Relaxed structures from a DFT study of interstitial H in amorphous Ga2O3

They can include metastable forms and reference structures, such as a clean host or a free molecule. Learned potentials proposed many of the starting structures, and made any amorphous part.

A periodic cell (Ga72HO108, charge -1), relaxed in r2SCAN:
181
Lattice="12.9124 0 0 0 12.9124 0 0 0 12.9124" pbc="T T T"
Ga 10.236 6.547 0.046
H 2.278 4.586 0.173
Ga 3.843 4.902 0.152
O 4.484 3.109 0.334
O 4.208 6.778 0.256
Ga 0.318 3.354 0.64
Ga 7.781 1.92 0.652
O 0.374 8.803 0.831
O 0.927 1.667 0.946
O 11.359 3.417 0.917
O 7.417 10.212 0.973
Ga 8.223 11.841 0.958
O 9.265 5.184 1.128
O 7.048 0.31 1.197
Ga 7.44 5.058 1.275
Ga 0.924 10.513 1.28
O 2.732 10.922 1.331
O 11.457 6.324 1.431
Ga 0.39 6.53 1.421
Ga 10.88 0.343 1.554
O 0.226 12.219 1.59
Ga 3.714 12.518 1.645
O 9.35 1.48 1.717
O 6.949 3.287 1.688
Ga 4.125 9.776 1.65
O 9.942 11.629 1.733
O 0.882 4.692 1.78
Ga 5.106 3.147 2.098
O 4.271 4.984 2.083
Ga 4.759 7.004 2.101
O 3.12 8.226 2.23
O 5.595 8.761 2.173
O 4.836 1.212 2.283
Ga 10.682 4.629 2.251
O 6.707 6.36 2.339
O 5.074 11.421 2.407
Ga 0.767 0.838 2.69
Ga 6.331 0.083 2.914
O 2.579 0.227 2.994
O 11.758 1.01 3.001
Ga 6.8 9.952 2.956
O 0.488 7.131 3.192
O 0.985 10.087 3.231
O 7.703 11.659 3.224
Ga 1.789 8.442 3.436
Ga 9.458 10.955 3.428
Ga 9.002 1.921 3.496
O 9.569 3.652 3.497
Ga 0.741 4.27 3.566
O 8.596 9.325 3.6
O 1.198 2.507 3.721
O 11.913 4.88 3.727
O 4.353 3.152 3.847
O 7.253 1.52 3.88
Ga 3.81 1.339 3.964
O 4.653 6.651 3.999
Ga 3.863 4.949 4.135
O 9.765 6.38 4.052
Ga 11.724 6.772 4.126
Ga 6.477 6.429 4.167
O 11.111 8.524 4.424
O 2.036 5.194 4.529
Ga 1.494 11.3 4.533
O 10.889 11.305 4.528
O 5.316 0.173 4.64
O 0.579 12.884 4.606
O 7.239 4.857 4.749
Ga 11.584 0.253 4.772
O 9.801 0.91 4.84
Ga 9.096 4.831 4.811
Ga 9.171 8.016 4.817
O 5.971 10.134 4.782
O 3.161 10.654 5.032
O 7.222 7.683 5.248
O 2.179 8.059 5.24
Ga 4.787 11.449 5.275
Ga 1.219 1.779 5.458
Ga 11.697 9.883 5.475
O 2.96 1.088 5.575
Ga 6.64 1.332 5.636
O 12.278 1.829 5.765
Ga 1.458 6.469 5.825
O 4.733 4.972 5.913
O 12.505 6.428 5.907
O 0.48 10.458 5.879
O 7.856 2.788 6.241
Ga 6.315 4.017 6.209
Ga 6.365 9.001 6.199
O 9.984 4.573 6.439
O 5.353 2.353 6.52
Ga 2.922 9.297 6.466
O 7.673 0.101 6.621
Ga 9.433 0.611 6.612
O 9.512 7.603 6.557
O 1.83 2.965 6.79
O 10.931 12.481 6.923
O 4.631 8.744 7
Ga 3.546 2.106 7.124
Ga 11.412 5.549 7.118
O 5.064 11.823 7.12
O 7.513 10.039 7.24
O 2.198 5.728 7.323
O 11.69 9.374 7.312
Ga 11.873 2.46 7.388
O 7.272 4.997 7.541
Ga 4.002 5.393 7.513
Ga 8.726 3.719 7.578
O 2.419 10.694 7.635
Ga 6.829 11.715 7.612
O 10.006 2.049 7.739
Ga 0.593 10.016 7.723
O 12.432 4.16 7.826
O 1.517 8.351 7.824
Ga 10.424 8.205 7.946
Ga 1.445 4.184 8.212
O 3.189 0.717 8.306
O 3.779 3.741 8.336
Ga 3.69 11.684 8.531
O 4.946 6.447 8.626
Ga 11.749 12.605 8.551
O 12.519 1.379 8.719
O 10.835 6.431 8.651
Ga 6.777 6.265 8.777
O 6.686 8.214 8.844
Ga 4.834 8.573 8.918
O 12.893 11.243 9.048
Ga 7.85 9.677 9.219
O 7.535 11.642 9.28
O 9.181 3.821 9.372
O 9.591 8.943 9.356
Ga 1.747 7.606 9.485
O 4.737 10.352 9.508
O 1.572 3.004 9.617
Ga 9.83 1.813 9.662
O 1.229 5.865 9.74
O 10.436 12.901 9.827
O 8.039 1.409 9.871
Ga 9.758 5.524 9.894
Ga 2.526 1.066 10.021
O 6.189 3.991 10.007
Ga 4.392 3.727 10.086
O 8.088 6.311 10.085
O 3.455 8.012 10.201
O 3.084 12.14 10.29
Ga 0.026 2.395 10.441
O 0.657 8.823 10.526
O 3.973 2.02 10.704
O 11.097 2.535 10.814
Ga 7.342 2.905 10.816
Ga 0.003 10.562 10.77
Ga 7.377 12.744 10.836
O 0.956 0.917 11.096
O 3.532 4.962 11.131
O 8.184 9.875 11.114
Ga 9.824 8.975 11.269
O 11.084 10.499 11.326
Ga 1.626 5.09 11.379
Ga 4.263 11.356 11.443
Ga 10.436 12.204 11.535
O 10.426 5.242 11.565
O 6.137 8.161 11.583
O 6.104 11.603 11.632
O 0.346 3.783 11.78
Ga 7.374 6.801 11.774
O 11.197 7.813 11.809
O 6.524 1.522 11.891
Ga 4.298 8.014 11.851
Ga 0.054 8.077 12.106
O 8.737 12.48 12.134
O 8.649 2.915 12.206
Ga 6.691 9.873 12.229
O 0.807 11.256 12.215
Ga 4.715 1.552 12.319
Ga 10.394 3.529 12.252
O 6.722 5.328 12.543
O 0.954 6.522 12.531
O 8.836 7.663 12.48
O 4.406 9.778 12.552
Ga 0.463 0.128 12.742
O 11.446 0.339 12.688
O 3.91 12.888 12.755

A periodic cell (Ga72HO108, charge -1), relaxed in HSE06:
181
Lattice="12.9124 0 0 0 12.9124 0 0 0 12.9124" pbc="T T T"
Ga 10.238 6.549 0.034
H 2.266 4.598 0.195
Ga 3.834 4.9 0.153
O 4.492 3.106 0.325
O 4.212 6.775 0.251
Ga 0.301 3.356 0.626
Ga 7.804 1.933 0.682
O 0.37 8.836 0.834
O 0.896 1.672 0.937
O 11.345 3.438 0.895
O 7.433 10.216 0.979
Ga 8.233 11.844 0.975
O 9.259 5.203 1.13
O 7.078 0.325 1.203
Ga 7.435 5.078 1.265
Ga 0.93 10.527 1.29
O 11.449 6.323 1.422
Ga 0.377 6.499 1.431
O 2.732 10.939 1.385
Ga 10.89 0.337 1.556
Ga 4.113 9.772 1.638
O 0.226 12.226 1.588
Ga 3.736 12.524 1.644
O 9.368 1.486 1.735
O 6.952 3.305 1.68
O 9.949 11.632 1.745
O 0.865 4.673 1.784
Ga 5.11 3.152 2.086
O 4.278 4.98 2.073
Ga 4.759 7.006 2.094
Ga 10.674 4.635 2.241
O 3.121 8.225 2.234
O 5.585 8.773 2.172
O 4.874 1.22 2.281
O 6.696 6.364 2.34
O 5.096 11.431 2.398
Ga 0.777 0.841 2.679
Ga 6.345 0.09 2.915
O 2.599 0.299 2.948
O 11.764 1.002 2.999
Ga 6.786 9.971 2.95
O 0.479 7.128 3.187
O 0.984 10.074 3.241
O 7.713 11.662 3.214
Ga 1.785 8.431 3.431
Ga 9.461 10.949 3.429
Ga 9.025 1.921 3.514
O 9.57 3.659 3.498
Ga 0.728 4.265 3.57
O 8.589 9.335 3.6
O 1.165 2.506 3.732
O 11.906 4.891 3.714
O 4.345 3.156 3.83
O 7.278 1.513 3.889
Ga 3.83 1.346 3.953
O 4.645 6.638 3.987
Ga 3.856 4.944 4.126
O 9.765 6.393 4.072
Ga 11.72 6.777 4.133
Ga 6.465 6.432 4.163
O 11.107 8.524 4.444
O 2.029 5.193 4.521
O 10.881 11.304 4.543
O 5.327 0.179 4.639
Ga 1.481 11.268 4.551
O 0.599 12.864 4.573
Ga 11.598 0.242 4.751
Ga 9.093 4.839 4.806
O 7.239 4.875 4.758
Ga 9.157 8.028 4.813
O 5.968 10.162 4.78
O 9.824 0.914 4.855
O 3.16 10.661 5.042
O 7.197 7.7 5.227
O 2.167 8.059 5.246
Ga 4.78 11.467 5.284
Ga 1.234 1.748 5.445
Ga 11.682 9.883 5.496
O 2.976 1.072 5.558
Ga 6.652 1.335 5.639
O 12.304 1.758 5.793
Ga 1.458 6.462 5.823
O 4.726 4.965 5.908
O 12.503 6.413 5.907
O 0.462 10.462 5.894
O 7.848 2.799 6.242
Ga 6.313 4.024 6.208
Ga 6.362 9.022 6.183
O 9.977 4.586 6.433
O 5.356 2.354 6.509
Ga 2.925 9.297 6.47
O 7.676 0.109 6.633
Ga 9.444 0.585 6.618
O 9.437 7.698 6.568
O 1.851 2.936 6.766
O 4.637 8.762 7
O 10.907 12.439 6.96
Ga 3.559 2.084 7.112
Ga 11.432 5.513 7.117
O 5.062 11.836 7.125
O 2.188 5.703 7.317
O 11.706 9.347 7.319
O 7.487 10.048 7.253
Ga 11.873 2.42 7.392
O 7.267 4.996 7.545
Ga 3.998 5.384 7.51
Ga 8.726 3.725 7.568
O 2.416 10.703 7.625
Ga 6.822 11.726 7.623
O 10.009 2.034 7.732
Ga 0.598 10.01 7.73
O 12.447 4.122 7.793
O 1.543 8.364 7.843
Ga 10.424 8.196 7.936
Ga 1.462 4.138 8.171
O 3.189 0.717 8.307
O 3.771 3.737 8.334
Ga 3.68 11.688 8.53
O 10.817 6.414 8.618
O 4.955 6.454 8.589
Ga 11.739 12.584 8.57
O 12.504 1.359 8.734
Ga 6.78 6.294 8.747
O 6.68 8.229 8.877
Ga 4.835 8.591 8.915
O 12.892 11.228 9.056
Ga 7.863 9.683 9.214
O 9.201 3.821 9.345
O 7.516 11.642 9.292
O 9.598 8.932 9.351
Ga 1.763 7.627 9.507
O 4.713 10.361 9.507
O 1.555 3 9.597
Ga 9.834 1.809 9.656
O 1.225 5.908 9.762
O 10.437 12.9 9.844
O 8.054 1.398 9.884
Ga 9.743 5.522 9.877
Ga 2.523 1.057 10.023
O 6.173 3.948 10.024
Ga 4.375 3.718 10.088
O 8.074 6.308 10.068
O 3.486 8.001 10.199
O 3.091 12.145 10.291
Ga 0.025 2.398 10.44
O 0.685 8.835 10.559
O 3.95 2.02 10.712
O 11.093 2.541 10.812
Ga 7.319 2.861 10.824
Ga 0.021 10.565 10.782
Ga 7.37 12.735 10.856
O 0.956 0.93 11.098
O 3.514 4.945 11.138
O 8.218 9.879 11.102
Ga 9.852 8.974 11.254
O 11.1 10.499 11.324
Ga 1.617 5.111 11.376
Ga 4.26 11.335 11.438
Ga 10.432 12.193 11.541
O 10.401 5.245 11.552
O 6.146 8.191 11.623
O 6.102 11.564 11.636
O 0.355 3.788 11.772
Ga 7.382 6.82 11.758
O 11.214 7.812 11.809
O 6.51 1.476 11.873
Ga 4.305 8.025 11.861
Ga 0.064 8.085 12.129
O 8.736 12.456 12.142
O 8.634 2.907 12.209
Ga 10.375 3.534 12.236
Ga 6.75 9.877 12.227
O 0.818 11.276 12.217
Ga 4.708 1.546 12.314
O 6.734 5.358 12.537
O 8.852 7.67 12.453
O 0.953 6.528 12.558
O 4.32 9.773 12.552
Ga 0.456 0.134 12.739
O 11.44 0.326 12.692
O 3.925 12.878 12.756

A periodic cell (Ga72HO108, charge -1), relaxed in r2SCAN:
181
Lattice="12.9124 0 0 0 12.9124 0 0 0 12.9124" pbc="T T T"
H 3.328 3.066 0.136
Ga 10.212 6.504 0.056
O 4.187 7.031 0.158
O 4.289 2.897 0.252
Ga 0.473 3.428 0.533
Ga 7.848 1.983 0.629
O 0.935 1.673 0.934
O 0.317 8.832 0.885
O 11.414 3.404 0.988
O 7.345 10.295 1.009
Ga 8.205 11.933 1.066
O 7.008 0.42 1.179
O 9.206 5.265 1.202
Ga 7.416 5.135 1.331
Ga 0.85 10.523 1.34
O 11.456 6.27 1.418
O 6.854 3.36 1.532
Ga 0.394 6.469 1.494
Ga 3.809 9.492 1.465
Ga 10.909 0.329 1.566
O 4.515 5.022 1.603
O 2.696 10.887 1.606
O 0.202 12.24 1.648
O 9.347 1.443 1.743
O 9.96 11.614 1.722
Ga 3.739 12.45 1.742
O 1.009 4.703 1.858
Ga 5.022 3.263 2.061
Ga 4.673 6.963 2.075
Ga 10.685 4.593 2.236
O 2.915 8.01 2.225
O 5.365 8.841 2.179
O 4.852 1.385 2.347
O 6.677 6.484 2.331
O 5.184 11.624 2.594
Ga 0.772 0.922 2.697
Ga 6.347 0.253 2.938
Ga 6.592 10.138 2.891
O 2.599 0.346 2.963
O 11.751 1.051 3.012
O 7.744 11.768 3.168
O 0.364 7.118 3.261
O 0.892 10.04 3.303
Ga 9.435 10.934 3.415
Ga 9.047 1.919 3.513
O 9.519 3.672 3.494
Ga 1.664 8.379 3.505
Ga 0.719 4.346 3.65
O 8.504 9.372 3.63
O 1.169 2.563 3.787
O 4.158 3.371 3.777
O 11.863 4.882 3.764
O 7.278 1.628 3.91
O 4.557 6.483 3.918
Ga 3.771 1.484 3.951
Ga 6.4 6.423 4.148
O 9.702 6.396 4.147
Ga 11.647 6.749 4.216
Ga 3.668 4.987 4.541
O 11.04 8.519 4.508
O 10.893 11.319 4.488
Ga 1.411 11.284 4.555
O 0.587 12.901 4.596
O 5.315 0.343 4.703
Ga 11.591 0.256 4.745
O 7.169 4.861 4.741
Ga 9.045 4.819 4.835
O 1.877 5.297 4.783
Ga 9.089 8.055 4.83
O 5.948 10.222 4.763
O 9.805 0.898 4.861
O 3.151 10.789 5.009
O 7.114 7.692 5.203
Ga 4.801 11.586 5.192
O 2.159 8.107 5.322
Ga 1.198 1.824 5.508
Ga 11.637 9.923 5.498
O 2.953 1.168 5.564
Ga 6.639 1.415 5.671
O 12.261 1.796 5.805
O 0.438 10.476 5.942
O 12.401 6.426 6.024
O 4.709 5.074 6.097
Ga 6.426 9.084 6.149
Ga 1.328 6.693 6.236
O 7.819 2.842 6.274
Ga 6.3 4.087 6.26
Ga 3.09 9.4 6.289
O 5.312 2.442 6.529
O 9.954 4.535 6.463
Ga 9.424 0.517 6.604
O 9.23 7.76 6.627
O 7.629 0.143 6.654
O 1.808 2.948 6.906
O 4.697 8.745 6.921
O 10.892 12.366 6.927
O 4.999 11.79 7.097
Ga 3.525 2.089 7.164
Ga 11.405 5.42 7.197
O 7.537 10.128 7.202
O 11.62 9.35 7.302
Ga 11.864 2.349 7.457
O 7.296 5.055 7.547
O 2.202 5.671 7.495
Ga 8.713 3.7 7.622
Ga 6.76 11.748 7.625
O 9.974 1.972 7.739
Ga 3.993 5.374 7.745
Ga 0.563 9.814 7.723
O 2.437 10.378 7.716
O 1.158 8.019 7.864
Ga 10.374 8.154 7.91
O 12.399 4.051 7.95
O 3.135 0.64 8.276
Ga 1.432 4.128 8.399
O 3.773 3.685 8.465
Ga 3.623 11.62 8.515
Ga 11.756 12.394 8.537
O 10.741 6.381 8.64
O 12.505 1.183 8.708
Ga 6.861 6.423 8.67
O 5.02 6.511 8.672
O 6.709 8.316 8.821
Ga 4.822 8.59 8.834
O 0.031 11.083 9.064
Ga 7.914 9.733 9.188
O 7.455 11.629 9.302
O 9.055 3.814 9.417
O 9.62 8.931 9.358
Ga 1.647 7.412 9.546
O 4.702 10.335 9.505
Ga 9.795 1.476 9.575
O 1.534 2.826 9.711
O 8.009 1.309 9.806
O 10.394 12.611 9.79
Ga 9.685 5.498 9.924
O 1.308 5.633 9.917
Ga 2.454 1.021 10.001
O 3.392 7.982 10.042
O 6.241 3.906 10.109
O 8.042 6.365 10.092
Ga 4.48 3.547 10.166
O 2.995 12.079 10.265
Ga 12.826 2.221 10.441
O 0.697 8.734 10.605
O 3.998 1.837 10.698
O 10.95 2.276 10.679
Ga 7.559 2.897 10.739
Ga 0.094 10.499 10.832
Ga 7.342 12.735 10.876
O 0.899 0.787 11.101
O 8.282 9.914 11.109
O 3.755 4.898 11.21
Ga 9.898 8.952 11.258
O 11.163 10.432 11.403
Ga 4.182 11.312 11.412
Ga 1.663 4.873 11.638
O 10.311 5.197 11.587
O 6.1 8.328 11.571
O 6.034 11.565 11.64
Ga 10.423 12.105 11.586
O 12.659 3.629 11.706
Ga 7.352 6.963 11.719
Ga 4.217 8.153 11.667
O 6.571 1.487 11.834
O 11.204 7.735 11.812
O 8.755 2.919 12.207
Ga 10.674 3.448 12.152
Ga 0.051 8.021 12.193
Ga 6.825 9.951 12.212
O 8.715 12.445 12.162
Ga 4.805 1.32 12.279
O 0.859 11.219 12.3
O 8.828 7.685 12.49
O 3.983 9.781 12.476
O 6.603 5.514 12.567
O 0.987 6.498 12.633
O 11.439 0.289 12.691
Ga 4.713 5.275 12.698
Ga 0.461 0.11 12.783
O 3.901 12.759 12.827

A periodic cell (Ga72HO108, charge -1), relaxed in HSE06:
181
Lattice="12.9124 0 0 0 12.9124 0 0 0 12.9124" pbc="T T T"
Ga 10.216 6.496 0.046
H 3.334 3.088 0.127
O 4.197 7.047 0.164
O 4.282 2.89 0.261
Ga 0.503 3.44 0.481
Ga 7.874 2.007 0.666
O 0.919 1.684 0.915
O 0.302 8.881 0.886
O 11.408 3.419 0.977
O 7.353 10.3 1.013
Ga 8.209 11.934 1.068
O 7.045 0.441 1.185
O 9.204 5.281 1.212
Ga 7.417 5.156 1.332
Ga 0.863 10.547 1.339
O 11.453 6.267 1.411
O 6.861 3.381 1.536
Ga 0.384 6.426 1.5
Ga 3.802 9.489 1.459
Ga 10.907 0.344 1.562
O 4.532 5.03 1.594
O 2.708 10.895 1.611
O 0.224 12.256 1.637
O 9.958 11.634 1.735
Ga 3.749 12.455 1.735
O 9.365 1.467 1.766
O 1 4.683 1.863
Ga 5.027 3.271 2.052
Ga 4.68 6.975 2.08
Ga 10.687 4.59 2.225
O 2.926 8.018 2.237
O 5.362 8.858 2.177
O 6.671 6.49 2.34
O 4.889 1.402 2.357
O 5.201 11.646 2.573
Ga 0.785 0.935 2.676
Ga 6.361 0.262 2.938
O 2.619 0.4 2.921
Ga 6.577 10.162 2.885
O 11.765 1.042 3.003
O 0.359 7.12 3.247
O 7.745 11.768 3.167
O 0.913 10.042 3.306
Ga 9.438 10.94 3.417
Ga 9.061 1.927 3.537
O 9.524 3.68 3.505
Ga 1.657 8.375 3.498
O 8.514 9.385 3.646
Ga 0.71 4.34 3.651
O 1.146 2.561 3.796
O 4.145 3.38 3.757
O 11.861 4.893 3.755
Ga 3.789 1.494 3.94
O 7.299 1.615 3.927
O 4.56 6.476 3.915
Ga 6.398 6.429 4.154
O 9.708 6.408 4.159
Ga 11.65 6.755 4.217
Ga 3.662 4.987 4.531
O 11.05 8.522 4.522
O 10.892 11.322 4.498
Ga 1.405 11.268 4.573
O 0.607 12.89 4.573
O 5.323 0.342 4.704
Ga 11.611 0.25 4.72
Ga 9.046 4.834 4.832
O 7.173 4.875 4.754
O 1.873 5.298 4.772
Ga 9.095 8.065 4.83
O 5.937 10.241 4.76
O 9.828 0.897 4.867
O 3.151 10.801 5.027
O 7.108 7.705 5.196
Ga 4.797 11.6 5.219
O 2.145 8.11 5.325
O 2.964 1.169 5.547
Ga 1.208 1.807 5.5
Ga 11.626 9.927 5.518
Ga 6.643 1.409 5.68
O 12.281 1.741 5.826
O 12.399 6.416 6.027
O 0.428 10.474 5.954
O 4.695 5.056 6.088
Ga 6.418 9.096 6.133
Ga 1.321 6.691 6.239
O 7.804 2.842 6.284
Ga 6.294 4.086 6.259
Ga 3.084 9.4 6.29
O 5.309 2.438 6.523
O 9.941 4.54 6.46
Ga 9.435 0.494 6.6
O 9.223 7.791 6.624
O 7.636 0.139 6.66
O 1.818 2.934 6.894
O 4.695 8.76 6.917
O 10.864 12.321 6.955
O 5.005 11.803 7.113
Ga 3.527 2.079 7.155
Ga 11.401 5.406 7.193
O 7.512 10.12 7.213
O 11.628 9.328 7.309
Ga 11.858 2.323 7.458
O 7.279 5.053 7.55
O 2.185 5.653 7.486
Ga 8.701 3.705 7.616
Ga 6.767 11.747 7.634
O 9.974 1.953 7.729
Ga 3.977 5.367 7.731
Ga 0.564 9.805 7.731
O 2.433 10.383 7.712
O 12.399 4.031 7.921
O 1.174 8.018 7.882
Ga 10.368 8.146 7.911
O 3.133 0.642 8.273
Ga 1.429 4.108 8.381
O 3.771 3.688 8.466
Ga 3.618 11.62 8.52
Ga 11.743 12.371 8.547
O 10.724 6.365 8.627
O 5.008 6.514 8.636
O 12.482 1.162 8.713
Ga 6.843 6.423 8.666
O 6.696 8.311 8.844
Ga 4.817 8.596 8.827
O 0.021 11.064 9.071
Ga 7.909 9.722 9.194
O 7.445 11.614 9.311
O 9.052 3.807 9.399
O 9.613 8.918 9.358
O 4.682 10.331 9.503
Ga 9.787 1.454 9.56
Ga 1.654 7.418 9.569
O 1.505 2.814 9.686
O 8.008 1.288 9.808
O 10.387 12.595 9.798
Ga 9.667 5.484 9.916
O 1.341 5.641 9.936
Ga 2.444 1.031 9.993
O 3.408 7.974 10.049
O 6.242 3.881 10.127
O 8.027 6.356 10.083
Ga 4.478 3.559 10.163
O 3.02 12.101 10.267
Ga 12.805 2.213 10.438
O 0.706 8.73 10.63
O 3.965 1.867 10.705
O 10.923 2.253 10.669
Ga 7.541 2.853 10.751
Ga 0.093 10.491 10.84
Ga 7.334 12.721 10.885
O 0.896 0.793 11.093
O 8.288 9.896 11.108
O 3.787 4.915 11.217
Ga 9.909 8.944 11.254
O 11.164 10.426 11.401
Ga 4.183 11.313 11.418
O 10.284 5.19 11.581
O 6.106 8.332 11.591
O 6.034 11.539 11.639
Ga 10.419 12.095 11.588
O 12.605 3.597 11.692
Ga 1.709 4.886 11.657
Ga 7.362 6.973 11.708
Ga 4.227 8.165 11.67
O 6.548 1.448 11.808
O 11.213 7.732 11.817
Ga 10.678 3.442 12.139
O 8.741 2.903 12.208
Ga 0.052 8.032 12.223
Ga 6.844 9.948 12.218
O 8.711 12.418 12.162
Ga 4.788 1.33 12.264
O 0.858 11.238 12.287
O 8.841 7.68 12.475
O 3.961 9.782 12.473
O 6.612 5.538 12.572
O 11.433 0.273 12.694
Ga 4.734 5.301 12.701
O 0.998 6.526 12.663
Ga 0.456 0.12 12.773
O 3.92 12.76 12.826

A periodic cell (Ga72HO108, charge -1), relaxed in r2SCAN:
181
Lattice="12.9124 0 0 0 12.9124 0 0 0 12.9124" pbc="T T T"
Ga 10.24 6.515 0.129
O 4.651 3.107 0.231
O 4.205 6.874 0.183
Ga 0.316 3.307 0.72
O 0.371 8.846 0.746
Ga 7.898 1.993 0.877
O 7.449 10.239 0.934
O 0.926 1.614 0.956
O 11.359 3.334 1.027
Ga 8.23 11.891 0.967
O 7.038 0.4 1.119
O 9.232 5.208 1.304
Ga 0.884 10.525 1.273
Ga 7.426 5.104 1.442
O 11.512 6.231 1.432
Ga 0.458 6.403 1.389
O 2.692 10.974 1.423
Ga 10.985 0.243 1.608
Ga 4.059 9.764 1.641
O 0.107 12.213 1.613
O 9.963 11.603 1.691
Ga 3.707 12.538 1.695
O 9.412 1.446 1.841
O 6.965 3.335 1.797
O 1.077 4.608 1.764
O 4.474 5.03 1.846
Ga 5.074 3.197 2.064
Ga 4.741 7.011 2.095
O 5.56 8.786 2.135
O 3.127 8.192 2.219
O 4.852 1.277 2.288
Ga 10.691 4.588 2.329
O 6.781 6.492 2.41
O 5.105 11.461 2.366
Ga 0.757 0.815 2.734
Ga 6.798 9.98 2.849
Ga 6.342 0.127 2.884
O 2.591 0.331 2.974
O 11.756 1.012 3.068
O 0.58 7.037 3.118
O 7.723 11.701 3.115
O 0.97 10.039 3.186
Ga 1.774 8.407 3.4
O 8.582 9.328 3.397
Ga 9.474 10.949 3.387
Ga 9.075 1.904 3.622
O 9.595 3.655 3.625
Ga 0.807 4.278 3.589
O 11.975 4.877 3.7
O 1.195 2.498 3.759
O 4.287 3.233 3.803
O 7.299 1.502 3.904
Ga 3.822 1.385 3.978
O 4.683 6.568 3.995
Ga 11.824 6.789 4.122
Ga 6.522 6.45 4.221
O 11.238 8.541 4.225
O 9.812 6.402 4.297
Ga 3.867 4.948 4.358
O 10.854 11.316 4.527
O 5.327 0.178 4.596
O 2.055 5.176 4.632
Ga 1.415 11.187 4.553
O 0.611 12.838 4.595
Ga 9.263 8.157 4.666
O 5.998 10.142 4.712
Ga 11.593 0.192 4.827
O 7.217 4.853 4.818
Ga 9.082 4.832 4.935
O 9.828 0.907 4.96
O 3.158 10.628 4.965
O 2.243 8.041 5.185
Ga 4.778 11.446 5.204
O 7.36 7.66 5.304
Ga 1.231 1.703 5.466
O 2.993 1.048 5.59
Ga 11.454 9.826 5.619
Ga 6.665 1.266 5.657
O 12.307 1.74 5.803
O 12.578 6.478 5.842
O 0.356 10.418 5.841
Ga 1.474 6.533 5.894
O 4.734 4.958 6.039
Ga 6.388 8.996 6.111
O 9.696 9.084 6.199
O 7.835 2.749 6.277
Ga 6.306 3.96 6.258
Ga 2.971 9.263 6.416
O 5.339 2.295 6.497
O 9.88 4.635 6.608
O 7.672 0.04 6.674
Ga 9.44 0.521 6.706
O 1.864 2.851 6.827
O 4.67 8.62 6.889
O 5.054 11.891 7.034
O 10.993 12.481 6.987
Ga 3.567 1.998 7.184
Ga 11.267 5.872 7.21
Ga 11.782 2.568 7.301
O 7.386 9.988 7.282
O 12.4 4.277 7.434
O 2.189 5.704 7.395
O 11.813 9.431 7.529
O 2.451 10.714 7.527
Ga 3.968 5.288 7.648
Ga 10.485 8.142 7.649
Ga 8.686 3.638 7.66
O 7.197 4.882 7.668
O 1.629 8.371 7.745
Ga 0.636 10.061 7.672
Ga 6.76 11.661 7.674
O 9.992 2.053 7.777
Ga 1.267 4.168 7.962
O 3.182 0.611 8.383
O 3.838 3.602 8.391
Ga 3.76 11.57 8.483
Ga 11.899 12.703 8.564
O 12.533 1.572 8.695
O 4.892 6.364 8.746
Ga 4.895 8.509 8.809
Ga 6.719 6.164 8.879
O 6.728 8.063 8.854
Ga 7.915 9.55 9.121
O 0.186 11.395 9.052
O 11.066 5.636 9.23
O 9.596 8.661 9.207
O 4.926 10.299 9.234
O 7.593 11.553 9.281
O 8.919 3.636 9.53
Ga 1.768 7.777 9.469
Ga 9.877 1.741 9.7
O 1.362 3.598 9.671
H 11.865 5.899 9.731
O 8.114 1.257 9.823
O 0.92 6.239 9.861
O 10.584 12.897 9.858
Ga 2.535 0.722 10.121
O 3.501 8.082 10.13
Ga 4.235 3.605 10.179
Ga 9.569 5.246 10.183
O 7.971 6.145 10.246
O 6.034 3.902 10.296
O 3.138 11.893 10.316
Ga 0.052 2.499 10.417
O 0.73 8.932 10.567
Ga 7.319 2.712 10.727
Ga 0.069 10.636 10.746
O 3.686 1.966 10.819
O 11.103 2.563 10.841
Ga 7.347 12.649 10.804
O 0.922 0.951 11.021
O 8.329 9.754 11.011
Ga 9.964 8.86 11.083
Ga 1.504 5.076 11.154
O 11.143 10.448 11.235
O 3.4 4.848 11.32
O 6.367 1.261 11.536
Ga 10.437 12.124 11.53
O 6.141 8.215 11.618
O 6.101 11.429 11.606
Ga 4.257 11.366 11.652
O 10.293 5.08 11.82
O 11.241 7.682 11.763
Ga 4.267 8.116 11.803
O 0.387 3.762 11.895
Ga 7.327 6.827 11.873
Ga 0.116 8.018 12.066
O 8.726 12.369 12.095
Ga 6.902 9.836 12.163
O 0.833 11.355 12.215
Ga 4.728 1.514 12.282
O 8.577 2.779 12.26
Ga 10.37 3.34 12.378
O 1.029 6.46 12.544
O 8.844 7.595 12.516
O 4.162 9.773 12.585
Ga 0.407 0.17 12.731
O 11.399 0.343 12.683
O 6.536 5.406 12.721
Ga 4.565 5.037 12.848
O 3.899 12.879 12.79
